Relaxed crystal structures

La2RhO2 (I4/mmm), relaxed in r2SCAN:
{"group": "I4/mmm", "cell": {"a": 3.9, "c": 13.358}, "sites": [["Rh", "2a", 0, 0, 0], ["O", "4d", 0, 0.5, 0.25], ["La", "4e", 0, 0, 0.3474]]}

CaRh2Be2 (I4/mmm), relaxed in r2SCAN:
{"group": "I4/mmm", "cell": {"a": 3.952, "c": 9.509}, "sites": [["Ca", "2a", 0, 0, 0], ["Be", "4d", 0, 0.5, 0.25], ["Rh", "4e", 0, 0, 0.3631]]}
